Relaxed structures from a DFT study of In on Zr's site at the I2 stacking fault on (0001) in Zr (P63/mmc)

They can include metastable forms and reference structures, such as a clean host or a free molecule. Learned potentials proposed many of the starting structures, and made any amorphous part.

A guest at one site (InZr119), relaxed in r2SCAN:
120
Lattice="9.7341 -5.62 0 0 11.24 0 -1.6224 -0.9367 25.819" pbc="T T T"
Zr 6.49 -3.748 2.552
Zr 1.617 -0.935 2.568
Zr 4.866 -0.934 2.558
Zr 8.106 -0.938 2.557
Zr -0.001 1.868 2.568
Zr 3.242 1.872 2.552
Zr 6.49 1.868 2.558
Zr 1.624 4.681 2.558
Zr 4.863 4.686 2.558
Zr 8.111 4.683 2.569
Zr -0.001 7.495 2.552
Zr 3.24 7.489 2.557
Zr 4.855 -2.805 5.119
Zr 8.111 -2.809 5.131
Zr 3.245 0.001 5.132
Zr 6.487 -0.001 5.145
Zr 1.624 2.81 5.132
Zr 4.878 2.816 5.12
Zr 8.11 2.807 5.132
Zr -0.002 5.608 5.119
Zr 3.242 5.619 5.145
Zr 6.486 5.62 5.132
Zr 1.622 8.429 5.131
Zr -0.002 -0.001 5.166
Zr 6.452 -3.729 7.682
Zr 8.113 -0.956 7.722
Zr 1.588 -0.923 7.725
Zr 4.843 -0.938 7.722
Zr -0.006 1.837 7.725
Zr 3.277 1.892 7.684
Zr 6.497 1.885 7.723
Zr 1.61 4.663 7.722
Zr 4.881 4.684 7.723
Zr 8.134 4.696 7.725
Zr -0.004 7.452 7.682
Zr 3.228 7.504 7.722
Zr 4.87 -2.819 10.307
Zr 8.118 -2.834 10.303
In -0.003 -0.002 10.32
Zr 3.213 -0.001 10.302
Zr 6.483 -0.004 10.298
Zr 1.605 2.783 10.302
Zr 4.856 2.804 10.308
Zr 8.123 2.83 10.304
Zr -0.006 5.627 10.307
Zr 3.238 5.616 10.298
Zr 6.513 5.62 10.304
Zr 1.604 8.448 10.303
Zr 8.121 -4.683 12.893
Zr 3.292 -1.893 12.924
Zr 6.515 -1.873 12.884
Zr 1.623 0.937 12.892
Zr 4.86 0.924 12.884
Zr 8.11 0.959 12.884
Zr 3.231 3.747 12.884
Zr 6.454 3.726 12.926
Zr 0.006 3.797 12.924
Zr 4.885 6.545 12.884
Zr 1.636 6.579 12.884
Zr 0.005 9.374 12.893
Zr 6.503 -3.75 15.465
Zr 1.623 -0.933 15.477
Zr 4.879 -0.934 15.485
Zr 8.116 -0.927 15.486
Zr 0.004 1.872 15.477
Zr 3.24 1.871 15.466
Zr 6.49 1.87 15.486
Zr 1.63 4.692 15.485
Zr 4.864 4.685 15.486
Zr 8.12 4.688 15.478
Zr 0.004 7.507 15.465
Zr 3.255 7.492 15.486
Zr 8.115 -4.683 18.061
Zr 3.247 -1.871 18.075
Zr 6.491 -1.875 18.065
Zr 1.624 0.938 18.061
Zr 4.868 0.939 18.066
Zr 8.115 0.939 18.065
Zr 0.003 3.747 18.075
Zr 3.247 3.746 18.066
Zr 6.492 3.748 18.075
Zr 1.622 6.559 18.065
Zr 4.871 6.558 18.065
Zr 0.002 9.369 18.061
Zr 6.49 -3.746 20.638
Zr 1.623 -0.936 20.643
Zr 4.868 -0.936 20.642
Zr 8.112 -0.937 20.641
Zr 0.001 1.873 20.643
Zr 3.245 1.874 20.639
Zr 6.49 1.874 20.641
Zr 1.623 4.684 20.642
Zr 4.868 4.684 20.641
Zr 8.112 4.684 20.644
Zr 0.001 7.494 20.638
Zr 3.245 7.494 20.641
Zr 8.11 -4.685 23.221
Zr 3.243 -1.874 23.223
Zr 6.488 -1.875 23.22
Zr 1.622 0.937 23.218
Zr 4.867 0.936 23.22
Zr 8.112 0.936 23.218
Zr -0.001 3.746 23.223
Zr 3.244 3.747 23.22
Zr 6.488 3.746 23.226
Zr 1.62 6.557 23.22
Zr 4.867 6.557 23.218
Zr -0.002 9.366 23.221
Zr 6.491 -3.747 25.796
Zr 1.622 -0.937 25.798
Zr 4.867 -0.937 25.799
Zr 8.111 -0.936 25.796
Zr 0 1.873 25.798
Zr 3.246 1.874 25.795
Zr 6.489 1.873 25.798
Zr 1.622 4.683 25.799
Zr 4.867 4.683 25.798
Zr 8.112 4.683 25.801
Zr 0 7.495 25.796
Zr 3.245 7.492 25.796

A guest at one site (InZr119), relaxed in r2SCAN:
120
Lattice="9.7341 -5.62 0 0 11.24 0 -1.6224 -0.9367 25.819" pbc="T T T"
Zr 6.49 -3.747 2.561
Zr 1.629 -0.931 2.556
Zr 4.858 -0.93 2.555
Zr 8.12 -0.942 2.554
Zr 0.008 1.876 2.556
Zr 3.242 1.872 2.603
Zr 6.48 1.874 2.555
Zr 1.624 4.673 2.555
Zr 4.863 4.675 2.555
Zr 8.1 4.677 2.553
Zr 0 7.494 2.561
Zr 3.245 7.503 2.554
Zr 4.871 -2.788 5.123
Zr 8.129 -2.828 5.125
Zr -0.041 -0.023 5.105
Zr 6.524 -0.024 5.107
Zr 8.091 2.791 5.125
Zr 0.021 5.612 5.123
Zr 6.463 5.612 5.125
Zr 3.242 5.662 5.107
Zr 1.616 8.454 5.125
Zr 3.242 0.021 5.154
Zr 1.639 2.798 5.154
Zr 4.846 2.798 5.154
Zr 6.485 -3.749 7.717
Zr 8.158 -0.968 7.721
Zr 1.579 -0.905 7.713
Zr 4.901 -0.907 7.712
Zr 0.006 1.82 7.713
Zr 6.473 1.819 7.712
In 3.24 1.87 7.735
Zr 1.665 4.698 7.712
Zr 4.812 4.696 7.712
Zr 8.057 4.651 7.72
Zr -0.004 7.491 7.717
Zr 3.241 7.549 7.721
Zr 4.875 -2.787 10.309
Zr 8.123 -2.837 10.308
Zr -0.051 -0.029 10.324
Zr 3.241 0.005 10.292
Zr 6.529 -0.029 10.325
Zr 1.625 2.804 10.292
Zr 4.856 2.803 10.291
Zr 8.09 2.782 10.307
Zr 0.024 5.616 10.309
Zr 6.454 5.616 10.307
Zr 3.239 5.669 10.325
Zr 1.604 8.453 10.308
Zr 8.112 -4.68 12.904
Zr 3.249 -1.862 12.872
Zr 6.496 -1.874 12.906
Zr 1.631 0.942 12.876
Zr 4.866 0.941 12.877
Zr 8.12 0.94 12.905
Zr 0.012 3.745 12.872
Zr 3.248 3.743 12.877
Zr 6.486 3.745 12.872
Zr 1.625 6.563 12.906
Zr 4.874 6.562 12.905
Zr 0.003 9.365 12.904
Zr 6.494 -3.744 15.494
Zr 1.628 -0.933 15.474
Zr 4.871 -0.932 15.474
Zr 8.122 -0.936 15.483
Zr 0.006 1.876 15.474
Zr 3.249 1.876 15.47
Zr 6.492 1.877 15.474
Zr 1.628 4.684 15.474
Zr 4.872 4.684 15.474
Zr 8.111 4.683 15.481
Zr 0.004 7.496 15.494
Zr 3.25 7.502 15.483
Zr 8.116 -4.682 18.069
Zr 3.246 -1.871 18.065
Zr 6.49 -1.871 18.071
Zr 1.623 0.937 18.066
Zr 4.869 0.938 18.065
Zr 8.111 0.938 18.07
Zr 0.003 3.746 18.065
Zr 3.246 3.748 18.065
Zr 6.49 3.747 18.066
Zr 1.625 6.556 18.071
Zr 4.868 6.556 18.07
Zr 0.003 9.369 18.069
Zr 6.491 -3.747 20.644
Zr 1.625 -0.935 20.642
Zr 4.867 -0.934 20.64
Zr 8.115 -0.937 20.642
Zr 0.003 1.874 20.642
Zr 3.247 1.875 20.642
Zr 6.489 1.873 20.641
Zr 1.625 4.683 20.64
Zr 4.866 4.684 20.641
Zr 8.114 4.684 20.64
Zr 0 7.495 20.644
Zr 3.246 7.497 20.642
Zr 8.114 -4.683 23.222
Zr 3.243 -1.872 23.221
Zr 6.488 -1.873 23.22
Zr 1.624 0.937 23.222
Zr 4.867 0.938 23.222
Zr 8.111 0.937 23.223
Zr 0 3.745 23.221
Zr 3.246 3.746 23.222
Zr 6.491 3.747 23.218
Zr 1.622 6.555 23.22
Zr 4.867 6.556 23.223
Zr 0.001 9.368 23.222
Zr 3.245 -3.746 25.797
Zr 6.491 -3.746 25.797
Zr 1.623 -0.93 25.807
Zr 4.868 -0.937 25.796
Zr 0.006 1.87 25.807
Zr 3.24 1.871 25.809
Zr 6.49 1.874 25.798
Zr -1.622 4.684 25.797
Zr 1.623 4.684 25.796
Zr 4.868 4.684 25.798
Zr 8.111 4.683 25.796
Zr 0.002 7.494 25.797

A guest at one site (InZr119), relaxed in r2SCAN:
120
Lattice="9.7341 -5.62 0 0 11.24 0 -1.6224 -0.9367 25.819" pbc="T T T"
Zr 6.488 -3.747 2.558
Zr 8.141 -0.954 2.557
Zr 1.601 -0.896 2.557
Zr 4.886 -0.897 2.557
Zr 0.025 1.835 2.557
Zr 6.462 1.834 2.557
In 3.243 1.872 2.553
Zr 1.666 4.679 2.557
Zr 4.819 4.679 2.557
Zr 8.08 4.665 2.556
Zr -0.001 7.492 2.558
Zr 3.244 7.527 2.557
Zr 4.868 -2.78 5.13
Zr 8.135 -2.829 5.129
Zr 3.242 0.024 5.115
Zr 1.642 2.795 5.115
Zr 4.843 2.796 5.115
Zr 8.083 2.79 5.129
Zr 0.026 5.606 5.13
Zr 6.458 5.605 5.129
Zr 1.617 8.46 5.129
Zr -0.038 -0.022 5.154
Zr 6.52 -0.021 5.154
Zr 3.242 5.657 5.154
Zr 6.484 -3.75 7.706
Zr 1.625 -0.931 7.721
Zr 4.851 -0.931 7.722
Zr 8.111 -0.942 7.718
Zr 0.006 1.873 7.721
Zr 3.24 1.87 7.679
Zr 6.474 1.874 7.721
Zr 1.619 4.667 7.722
Zr 4.86 4.669 7.721
Zr 8.101 4.677 7.718
Zr -0.005 7.49 7.706
Zr 3.239 7.495 7.718
Zr 4.863 -2.819 10.301
Zr 8.102 -2.81 10.3
Zr -0.004 -0.002 10.31
Zr 3.24 0 10.296
Zr 6.484 -0.003 10.309
Zr 1.62 2.806 10.296
Zr 4.86 2.806 10.296
Zr 8.113 2.809 10.301
Zr -0.01 5.621 10.301
Zr 3.239 5.617 10.309
Zr 6.489 5.621 10.301
Zr 1.617 8.421 10.3
Zr 8.116 -4.679 12.893
Zr 3.25 -1.87 12.889
Zr 6.496 -1.872 12.895
Zr 1.627 0.94 12.896
Zr 4.873 0.94 12.893
Zr 8.118 0.94 12.894
Zr 0.006 3.749 12.889
Zr 3.251 3.75 12.893
Zr 6.496 3.75 12.891
Zr 1.627 6.561 12.895
Zr 4.873 6.561 12.894
Zr 0.006 9.368 12.893
Zr 6.496 -3.745 15.483
Zr 1.629 -0.934 15.483
Zr 4.871 -0.933 15.479
Zr 8.12 -0.934 15.481
Zr 0.006 1.878 15.483
Zr 3.251 1.877 15.486
Zr 6.495 1.876 15.481
Zr 1.628 4.685 15.479
Zr 4.872 4.687 15.481
Zr 8.119 4.687 15.48
Zr 0.004 7.499 15.483
Zr 3.252 7.499 15.481
Zr 8.115 -4.683 18.071
Zr 3.246 -1.872 18.069
Zr 6.491 -1.871 18.067
Zr 1.625 0.938 18.071
Zr 4.869 0.939 18.071
Zr 8.114 0.938 18.071
Zr 0.002 3.747 18.069
Zr 3.248 3.748 18.071
Zr 6.493 3.749 18.066
Zr 1.625 6.557 18.067
Zr 4.87 6.557 18.071
Zr 0.002 9.369 18.071
Zr 6.49 -3.743 20.643
Zr 4.87 -0.937 20.638
Zr 8.11 -0.935 20.643
Zr 6.493 1.876 20.643
Zr 1.623 4.686 20.638
Zr 4.871 4.685 20.643
Zr 8.111 4.683 20.64
Zr 0.003 7.492 20.643
Zr 3.245 7.491 20.643
Zr 1.623 -0.93 20.65
Zr 0.006 1.871 20.65
Zr 3.241 1.871 20.652
Zr 8.119 -4.682 23.218
Zr 3.238 -1.867 23.216
Zr 6.499 -1.879 23.221
Zr 4.86 0.938 23.217
Zr 8.112 0.938 23.23
Zr 0.002 3.738 23.216
Zr 3.242 3.74 23.217
Zr 6.478 3.74 23.221
Zr 1.622 6.567 23.221
Zr 4.868 6.557 23.23
Zr 0.005 9.372 23.218
Zr 1.621 0.936 23.261
Zr 6.514 -3.766 25.798
Zr 3.25 -3.716 25.796
Zr 4.898 -0.955 25.774
Zr 1.621 -0.915 25.809
Zr 0.018 1.861 25.809
Zr 3.225 1.862 25.809
Zr 6.465 1.853 25.798
Zr -1.593 4.673 25.796
Zr 1.622 4.719 25.774
Zr 4.837 4.672 25.798
Zr 8.079 4.664 25.773
Zr -0.005 7.524 25.798

A guest at one site (InZr119), relaxed in r2SCAN:
120
Lattice="9.7341 -5.62 0 0 11.24 0 -1.6224 -0.9367 25.819" pbc="T T T"
Zr 1.604 -0.926 2.545
Zr 0 1.852 2.545
Zr 8.129 4.693 2.545
Zr 6.457 -3.728 2.58
Zr 8.106 -0.966 2.557
Zr 4.842 -0.919 2.556
Zr 3.277 1.892 2.581
Zr 6.517 1.884 2.556
Zr 1.626 4.653 2.556
Zr 4.89 4.702 2.556
Zr 0 7.456 2.58
Zr 3.216 7.503 2.557
Zr 4.857 -2.806 5.13
Zr 8.115 -2.817 5.133
Zr -0.001 -0.001 5.088
Zr 3.235 -0.002 5.132
Zr 6.487 -0.001 5.122
Zr 1.616 2.803 5.132
Zr 4.875 2.815 5.13
Zr 8.113 2.815 5.133
Zr -0.002 5.609 5.13
Zr 3.242 5.618 5.122
Zr 6.494 5.618 5.133
Zr 1.618 8.437 5.133
Zr 6.483 -3.748 7.72
Zr 1.614 -0.937 7.708
Zr 4.865 -0.943 7.717
Zr 8.107 -0.935 7.716
Zr -0.005 1.866 7.708
Zr 3.242 1.872 7.718
Zr 6.48 1.868 7.717
Zr 1.616 4.685 7.717
Zr 4.858 4.678 7.717
Zr 8.111 4.683 7.705
Zr -0.005 7.488 7.72
Zr 3.244 7.488 7.716
Zr 4.863 -2.814 10.307
Zr 8.108 -2.813 10.303
Zr -0.007 -0.004 10.302
Zr 3.239 -0.003 10.301
Zr 6.484 -0.004 10.302
Zr 1.617 2.807 10.301
Zr 4.86 2.806 10.306
Zr 8.105 2.806 10.302
Zr -0.005 5.618 10.307
Zr 3.239 5.617 10.302
Zr 6.483 5.616 10.302
Zr 1.618 8.428 10.303
Zr 8.116 -4.681 12.895
Zr 3.25 -1.869 12.894
Zr 6.496 -1.871 12.894
Zr 1.625 0.938 12.89
Zr 4.872 0.937 12.893
Zr 8.116 0.942 12.893
Zr 0.006 3.749 12.894
Zr 6.494 3.749 12.897
Zr 3.248 3.75 12.893
Zr 1.628 6.561 12.894
Zr 4.873 6.558 12.893
Zr 0.004 9.37 12.895
Zr 6.495 -3.744 15.482
Zr 1.627 -0.933 15.482
Zr 4.872 -0.932 15.485
Zr 8.118 -0.933 15.48
Zr 0.005 1.875 15.482
Zr 3.249 1.876 15.478
Zr 6.493 1.874 15.483
Zr 1.629 4.686 15.485
Zr 4.869 4.686 15.483
Zr 8.115 4.685 15.481
Zr 0.005 7.496 15.482
Zr 3.251 7.497 15.48
Zr 8.114 -4.688 18.077
Zr 3.248 -1.875 18.07
Zr 6.492 -1.87 18.07
Zr 1.626 0.939 18.066
Zr 4.865 0.937 18.071
Zr 8.113 0.936 18.067
Zr 0 3.75 18.07
Zr 3.244 3.745 18.071
Zr 6.496 3.75 18.079
Zr 1.626 6.557 18.07
Zr 4.867 6.558 18.067
Zr -0.003 9.371 18.077
Zr 6.497 -3.752 20.638
Zr 1.616 -0.937 20.639
Zr 4.868 -0.937 20.65
Zr 8.112 -0.946 20.641
Zr -0.003 1.868 20.639
Zr 3.255 1.879 20.642
Zr 6.493 1.882 20.638
Zr 1.622 4.684 20.65
Zr 4.876 4.682 20.638
Zr -0.001 7.502 20.638
Zr 3.237 7.498 20.641
Zr 8.115 4.685 20.682
Zr 8.112 -4.706 23.233
Zr 3.222 -1.854 23.221
Zr 6.484 -1.903 23.221
Zr 4.897 0.947 23.221
Zr 8.112 0.901 23.198
Zr 1.655 0.955 23.197
Zr 0.005 3.717 23.221
Zr 3.269 3.767 23.221
Zr 6.508 3.758 23.233
Zr 1.594 6.567 23.221
Zr 4.836 6.575 23.198
Zr -0.019 9.378 23.233
Zr 6.47 -3.788 25.797
Zr 8.112 -0.971 25.796
In -1.622 -0.936 25.799
Zr 1.595 -0.899 25.797
Zr 4.867 -0.937 25.797
Zr 0.019 1.831 25.797
Zr 3.275 1.891 25.796
Zr 6.536 1.878 25.797
Zr 1.622 4.684 25.797
Zr 4.895 4.721 25.797
Zr -0.045 7.498 25.797
Zr 3.215 7.51 25.796
